Relaxed structures from a DFT study of gaseous NOI; name: iodooxonitrogen

They can include metastable forms and fragments. An ion may have rearranged or come apart. Learned potentials proposed many of the starting structures.

The neutral form of NOI (1 I, 1 N and 1 O atoms, singlet), relaxed in ωB97X-D3(BJ):
3
pbc="F F F"
N -0.532 0.406 -0.189
O 0.072 0.609 -1.126
I 0.46 -1.015 1.315

The cation of NOI (1 I, 1 N and 1 O atoms, charge +1, doublet), relaxed in ωB97X-D3(BJ):
3
pbc="F F F"
N -0.436 0.499 -0.485
O 0.337 0.544 -1.239
I 0.099 -1.044 1.724

The anion of NOI (1 I, 1 N and 1 O atoms, charge -1, doublet), relaxed in ωB97X-D3(BJ):
3
pbc="F F F"
N -0.969 0.449 -0.169
O -1.197 0.183 0.924
I 2.166 -0.632 -0.755
